Relaxed structures from a DFT study of Ge on N's site at the I2 stacking fault on (0001) in AlN (P63mc)

They can include metastable forms and reference structures, such as a clean host or a free molecule. Learned potentials proposed many of the starting structures, and made any amorphous part.

A guest at one site (Al120GeN119, charge -1), relaxed in r2SCAN:
240
Lattice="9.3213 -5.3817 0 0 10.7633 0 -1.5536 -0.8969 24.9637" pbc="T T T"
N 4.697 -2.711 1.873
N 7.733 -2.573 1.869
Ge 0 0.001 1.873
N 3.227 -0.028 1.869
N 6.214 0.001 1.853
N 7.684 2.602 1.869
N 4.625 2.671 1.873
N 1.589 2.809 1.869
N 0 5.424 1.873
N 3.107 5.382 1.853
N 6.095 5.354 1.869
N 1.638 7.984 1.869
Al 6.261 -3.614 2.463
Al 4.73 -0.926 2.469
Al 7.759 -0.822 2.469
Al 6.154 1.75 2.469
Al 3.061 1.768 2.463
Al 4.592 4.456 2.469
Al 1.563 4.56 2.469
Al 3.167 7.131 2.469
Al 0 7.23 2.463
Al 1.803 -1.04 2.577
Al 0 2.082 2.577
Al 7.519 4.342 2.577
N 6.226 -3.594 4.377
N 4.685 -0.907 4.377
N 7.765 -0.87 4.377
N 3.096 1.788 4.377
N 6.193 1.779 4.377
N 1.557 4.511 4.377
N 4.637 4.475 4.377
N 0 7.19 4.377
N 3.128 7.161 4.377
N 1.644 -0.949 4.467
N 0 1.899 4.467
N 7.677 4.433 4.467
Al 0 0.001 4.79
Al 4.671 -2.696 4.964
Al 7.749 -2.66 4.998
Al 3.143 0.002 4.998
Al 6.214 0.001 4.978
Al 1.573 2.722 4.998
Al 4.651 2.686 4.964
Al 7.751 2.66 4.998
Al 0 5.394 4.964
Al 3.107 5.382 4.978
Al 6.179 5.384 4.998
Al 1.57 8.042 4.998
N 0 0.001 6.794
N 4.659 -2.689 6.867
N 7.75 -2.678 6.888
N 3.127 0.01 6.888
N 6.214 0.001 6.875
N 1.572 2.704 6.888
N 4.663 2.693 6.867
N 7.767 2.67 6.888
N 0 5.38 6.867
N 3.107 5.382 6.875
N 6.195 5.392 6.888
N 1.555 8.052 6.888
Al 1.544 -0.89 7.407
Al 0 1.783 7.407
Al 7.778 4.491 7.407
Al 6.207 -3.583 7.465
Al 4.665 -0.899 7.462
Al 7.768 -0.891 7.462
Al 3.115 1.799 7.465
Al 6.21 1.792 7.462
Al 1.553 4.491 7.462
Al 4.656 4.482 7.462
Al 0 7.168 7.465
Al 3.112 7.174 7.462
N 1.552 -0.895 9.325
N 0 1.792 9.325
N 7.77 4.487 9.325
N 6.212 -3.586 9.357
N 4.664 -0.9 9.356
N 7.77 -0.892 9.356
N 3.11 1.796 9.357
N 6.21 1.794 9.356
N 1.552 4.49 9.356
N 4.658 4.482 9.356
N 0 7.174 9.357
N 3.112 7.175 9.356
Al 4.663 -2.691 9.943
Al 7.773 -2.693 9.924
Al 0 0.001 9.914
Al 3.103 -0.003 9.924
Al 6.215 0.001 9.94
Al 1.549 2.689 9.924
Al 4.659 2.691 9.943
Al 7.767 2.697 9.925
Al 0 5.384 9.943
Al 3.107 5.383 9.94
Al 6.219 5.379 9.925
Al 1.554 8.079 9.924
N 4.662 -2.691 11.848
N 7.771 -2.691 11.837
N 0 0.001 11.829
N 3.106 -0.001 11.837
N 6.215 0.001 11.846
N 1.552 2.691 11.837
N 4.66 2.691 11.848
N 7.767 2.694 11.838
N 0 5.384 11.848
N 3.107 5.383 11.846
N 6.216 5.38 11.838
N 1.554 8.076 11.837
Al 7.77 -4.485 12.436
Al 3.107 -1.793 12.441
Al 6.218 -1.795 12.442
Al 1.552 0.897 12.435
Al 4.659 0.896 12.442
Al 7.768 0.901 12.443
Al 0 3.588 12.441
Al 3.105 3.588 12.442
Al 6.215 3.589 12.442
Al 1.554 6.283 12.442
Al 4.664 6.277 12.443
Al 0 8.972 12.436
N 7.769 -4.485 14.344
N 3.107 -1.793 14.345
N 6.216 -1.794 14.346
N 1.553 0.897 14.343
N 4.66 0.897 14.346
N 7.768 0.9 14.348
N 0.001 3.588 14.345
N 3.106 3.588 14.346
N 6.215 3.588 14.348
N 1.554 6.281 14.346
N 4.663 6.278 14.348
N 0 8.971 14.344
Al 6.216 -3.588 14.95
Al 1.554 -0.897 14.948
Al 4.662 -0.897 14.948
Al 7.769 -0.896 14.948
Al 0 1.795 14.948
Al 3.107 1.794 14.947
Al 1.553 4.486 14.948
Al 0.001 7.178 14.95
Al 3.108 7.177 14.948
Al 6.213 1.794 14.951
Al 4.66 4.484 14.951
Al 7.768 4.486 14.95
N 6.216 -3.586 16.84
N 1.555 -0.897 16.839
N 4.661 -0.897 16.836
N 7.768 -0.897 16.835
N 0 1.796 16.839
N 3.108 1.795 16.834
N 6.213 1.794 16.841
N 1.554 4.486 16.836
N 4.66 4.484 16.841
N 7.768 4.485 16.842
N 0.002 7.177 16.84
N 3.107 7.177 16.835
Al 7.769 -4.483 17.437
Al 3.11 -1.795 17.434
Al 6.215 -1.79 17.434
Al 1.556 0.899 17.43
Al 4.658 0.896 17.434
Al 7.768 0.895 17.43
Al 0 3.592 17.434
Al 3.104 3.586 17.434
Al 6.213 3.588 17.437
Al 1.557 6.278 17.434
Al 4.659 6.28 17.43
Al 0.002 8.97 17.437
N 7.768 -4.481 19.328
N 3.113 -1.797 19.321
N 6.215 -1.787 19.321
N 1.558 0.9 19.314
N 4.655 0.894 19.321
N 7.768 0.892 19.314
N 0 3.595 19.321
N 3.102 3.585 19.321
N 6.212 3.587 19.328
N 1.56 6.276 19.321
N 4.657 6.282 19.314
N 0.003 8.969 19.328
Al 6.204 -3.58 19.913
Al 1.565 -0.891 19.913
Al 4.661 -0.896 19.933
Al 7.768 -0.896 19.932
Al 0.011 1.802 19.913
Al 3.107 1.794 19.932
Al 6.214 1.782 19.913
Al 1.554 4.485 19.933
Al 4.65 4.491 19.913
Al 7.768 4.485 19.921
Al 0.001 7.164 19.913
Al 3.108 7.176 19.932
N 6.196 -3.574 21.791
N 1.575 -0.886 21.791
N 4.661 -0.896 21.822
N 7.768 -0.896 21.822
N 0.02 1.808 21.791
N 3.107 1.794 21.822
N 6.213 1.771 21.791
N 1.554 4.485 21.822
N 4.64 4.495 21.791
N 7.768 4.485 21.814
N 0.002 7.153 21.791
N 3.108 7.176 21.822
Al 7.768 -4.444 22.354
Al 3.11 -1.794 22.431
Al 6.214 -1.79 22.431
Al 1.551 0.896 22.431
Al 4.659 0.896 22.431
Al 7.768 0.901 22.431
Al 0.001 3.591 22.431
Al 3.105 3.587 22.431
Al 6.18 3.568 22.354
Al 1.556 6.278 22.431
Al 4.664 6.278 22.431
Al 0.035 8.95 22.354
N 7.768 -4.416 24.203
N 6.156 3.555 24.203
N 0.059 8.936 24.203
N 3.116 -1.802 24.32
N 6.218 -1.781 24.32
N 1.538 0.888 24.33
N 4.649 0.895 24.32
N 7.768 0.916 24.33
N -0.003 3.6 24.32
N 3.099 3.58 24.32
N 1.566 6.276 24.32
N 4.677 6.27 24.33
Al 7.768 4.485 24.606
Al 6.235 -3.585 24.933
Al 1.546 -0.915 24.933
Al 4.661 -0.896 24.924
Al 7.768 -0.88 24.934
Al -0.02 1.797 24.933
Al 3.093 1.787 24.934
Al 6.202 1.811 24.933
Al 1.554 4.485 24.924
Al 4.669 4.466 24.933
Al 0.013 7.193 24.933
Al 3.121 7.168 24.934

A guest at one site (Al120GeN119, charge -1), relaxed in r2SCAN:
240
Lattice="9.3213 -5.3817 0 0 10.7633 0 -1.5536 -0.8969 24.9637" pbc="T T T"
Al 3.105 -0.289 0.085
Al 1.302 2.833 0.085
Al 4.907 2.833 0.085
N 4.661 -2.718 1.885
N 7.741 -2.682 1.885
N 0.009 0.005 1.884
N 6.2 0.005 1.884
N 7.789 2.699 1.885
N -0.023 5.396 1.885
N 3.105 5.366 1.884
N 6.233 5.396 1.885
N 1.548 8.045 1.885
N 3.105 -0.106 1.975
N 1.46 2.741 1.975
N 4.749 2.741 1.975
Al 3.105 1.792 2.297
Al 6.212 -3.589 2.485
Al 1.532 -0.929 2.505
Al 4.677 -0.929 2.505
Al 7.755 -0.893 2.471
Al -0.038 1.791 2.505
Al 6.247 1.791 2.506
Al 1.534 4.514 2.505
Al 4.675 4.514 2.506
Al 7.775 4.489 2.471
Al -0.003 7.174 2.485
Al 3.105 7.162 2.471
N 3.105 1.792 4.301
N 6.212 -3.589 4.383
N 1.533 -0.91 4.396
N 4.676 -0.91 4.396
N 7.768 -0.9 4.375
N -0.022 1.782 4.396
N 6.231 1.782 4.396
N 1.55 4.505 4.396
N 4.659 4.505 4.396
N 7.763 4.482 4.374
N -0.002 7.174 4.383
N 3.105 7.177 4.375
Al 3.105 0.01 4.915
Al 1.561 2.683 4.915
Al 4.648 2.683 4.915
Al 4.658 -2.698 4.97
Al 7.761 -2.69 4.97
Al -0.01 -0.006 4.973
Al 6.219 -0.006 4.973
Al 7.77 2.692 4.97
Al -0.007 5.382 4.97
Al 3.105 5.388 4.973
Al 6.216 5.382 4.97
Al 1.551 8.066 4.97
N 3.104 0.001 6.832
N 1.553 2.688 6.832
N 4.656 2.688 6.832
N 4.657 -2.697 6.864
N 7.762 -2.689 6.864
N -0.005 -0.003 6.865
N 6.214 -0.003 6.865
N 7.768 2.692 6.864
N -0.007 5.381 6.864
N 3.105 5.383 6.865
N 6.216 5.381 6.864
N 1.552 8.067 6.864
Al 6.212 -3.589 7.447
Al 1.556 -0.896 7.432
Al 4.653 -0.896 7.432
Al 7.764 -0.898 7.449
Al 0.002 1.795 7.432
Al 3.104 1.792 7.422
Al 6.207 1.795 7.431
Al 1.551 4.477 7.432
Al 4.659 4.477 7.431
Al 7.767 4.484 7.45
Al -0.002 7.174 7.447
Al 3.105 7.172 7.449
N 6.212 -3.589 9.34
N 1.553 -0.898 9.331
N 4.655 -0.898 9.331
N 7.765 -0.899 9.341
N -0.001 1.794 9.331
N 3.104 1.792 9.324
N 6.21 1.794 9.33
N 1.551 4.48 9.331
N 4.659 4.481 9.33
N 7.766 4.483 9.341
N -0.002 7.174 9.34
N 3.104 7.173 9.341
Al 4.657 -2.69 9.923
Al 7.767 -2.693 9.923
Al 0 0 9.921
Al 3.104 0 9.92
Al 6.209 0 9.919
Al 1.553 2.688 9.92
Al 4.656 2.688 9.918
Al 7.764 2.688 9.923
Al -0.001 5.378 9.923
Al 3.105 5.377 9.919
Al 6.21 5.379 9.923
Al 1.551 8.073 9.923
N 4.658 -2.691 11.828
N 7.767 -2.693 11.828
N -0.002 -0.001 11.829
N 3.104 -0.001 11.828
N 6.211 -0.001 11.826
N 1.552 2.688 11.828
N 4.657 2.689 11.825
N 7.765 2.689 11.828
N -0.001 5.379 11.828
N 3.105 5.379 11.826
N 6.211 5.38 11.828
N 1.551 8.072 11.828
Al 7.765 -4.487 12.433
Al 3.104 -1.795 12.433
Al 6.213 -1.795 12.43
Al 1.551 0.895 12.434
Al 4.658 0.896 12.432
Al 7.765 0.894 12.431
Al -0.002 3.585 12.433
Al 3.105 3.586 12.432
Al 6.21 3.585 12.43
Al 1.552 6.277 12.43
Al 4.657 6.277 12.431
Al -0.003 8.968 12.433
N 7.764 -4.486 14.336
N 3.104 -1.796 14.336
N 6.212 -1.796 14.33
N 1.551 0.895 14.338
N 4.659 0.896 14.335
N 7.765 0.895 14.332
N -0.003 3.586 14.336
N 3.106 3.586 14.335
N 6.211 3.586 14.33
N 1.551 6.278 14.33
N 4.658 6.277 14.332
N -0.002 8.967 14.336
Al 6.209 -3.587 14.941
Al 1.551 -0.9 14.944
Al 4.661 -0.9 14.938
Al 7.762 -0.897 14.942
Al -0.004 1.793 14.944
Al 3.106 1.793 14.944
Al 6.215 1.794 14.941
Al 1.551 4.486 14.938
Al 4.661 4.485 14.941
Al 7.763 4.481 14.938
Al -0.002 7.17 14.941
Al 3.104 7.171 14.942
N 6.206 -3.586 16.828
N 1.551 -0.902 16.835
N 4.663 -0.901 16.821
N 7.759 -0.896 16.828
N -0.005 1.794 16.835
N 3.108 1.794 16.834
N 6.217 1.796 16.828
N 1.551 4.488 16.821
N 4.664 4.486 16.828
N 7.761 4.48 16.821
N -0.002 7.167 16.828
N 3.104 7.167 16.828
Al 7.754 -4.492 17.42
Al 3.115 -1.802 17.42
Al 6.211 -1.795 17.439
Al 1.551 0.895 17.427
Al 4.669 0.89 17.42
Al 7.765 0.895 17.44
Al -0.003 3.598 17.42
Al 3.106 3.599 17.42
Al 6.212 3.586 17.439
Al 1.551 6.276 17.439
Al 4.658 6.277 17.44
Al -0.013 8.961 17.42
N 7.744 -4.496 19.298
N 3.124 -1.809 19.298
N 6.211 -1.795 19.329
N 1.551 0.895 19.32
N 4.679 0.885 19.298
N 7.765 0.895 19.328
N -0.004 3.609 19.298
N 3.106 3.609 19.298
N 6.212 3.586 19.329
N 1.551 6.276 19.329
N 4.658 6.277 19.328
N -0.022 8.955 19.298
Al 6.209 -3.588 19.938
Al 1.551 -0.939 19.86
Al 4.655 -0.897 19.937
Al 7.763 -0.897 19.938
Al -0.037 1.812 19.861
Al 3.14 1.812 19.861
Al 6.214 1.793 19.938
Al 1.551 4.48 19.937
Al 4.661 4.485 19.938
Al 7.768 4.485 19.937
Al -0.003 7.171 19.938
Al 3.105 7.171 19.938
N 1.551 -0.966 21.71
N -0.061 1.826 21.71
N 3.163 1.826 21.71
N 6.203 -3.581 21.827
N 4.642 -0.889 21.838
N 7.753 -0.896 21.827
N 6.22 1.801 21.827
N 1.551 4.464 21.838
N 4.67 4.486 21.827
N 7.781 4.492 21.838
N 0.001 7.162 21.827
N 3.101 7.162 21.827
Al 1.551 0.895 22.113
Al 7.774 -4.467 22.44
Al 3.084 -1.798 22.44
Al 6.198 -1.787 22.441
Al 4.65 0.914 22.44
Al 7.765 0.895 22.431
Al -0.015 3.569 22.44
Al 3.117 3.569 22.44
Al 6.226 3.594 22.441
Al 1.551 6.261 22.441
Al 4.658 6.277 22.431
Al 0.018 8.965 22.44
N 7.646 -4.458 24.34
N 3.14 -1.913 24.34
N 6.176 -1.775 24.344
Ge 1.551 0.895 24.343
N 4.777 0.923 24.34
N 7.765 0.895 24.324
N 6.248 3.607 24.344
N -0.086 3.675 24.34
N 3.189 3.675 24.34
N 1.551 6.235 24.344
N 4.658 6.277 24.324
N -0.038 8.851 24.34
Al 6.143 -3.56 24.94
Al -1.51 -0.872 24.934
Al 4.612 -0.872 24.934
Al 7.705 -0.854 24.94
Al 6.281 1.822 24.94
Al 1.551 4.43 24.934
Al 4.718 4.528 24.94
Al -0.011 7.099 24.94
Al 3.113 7.099 24.94
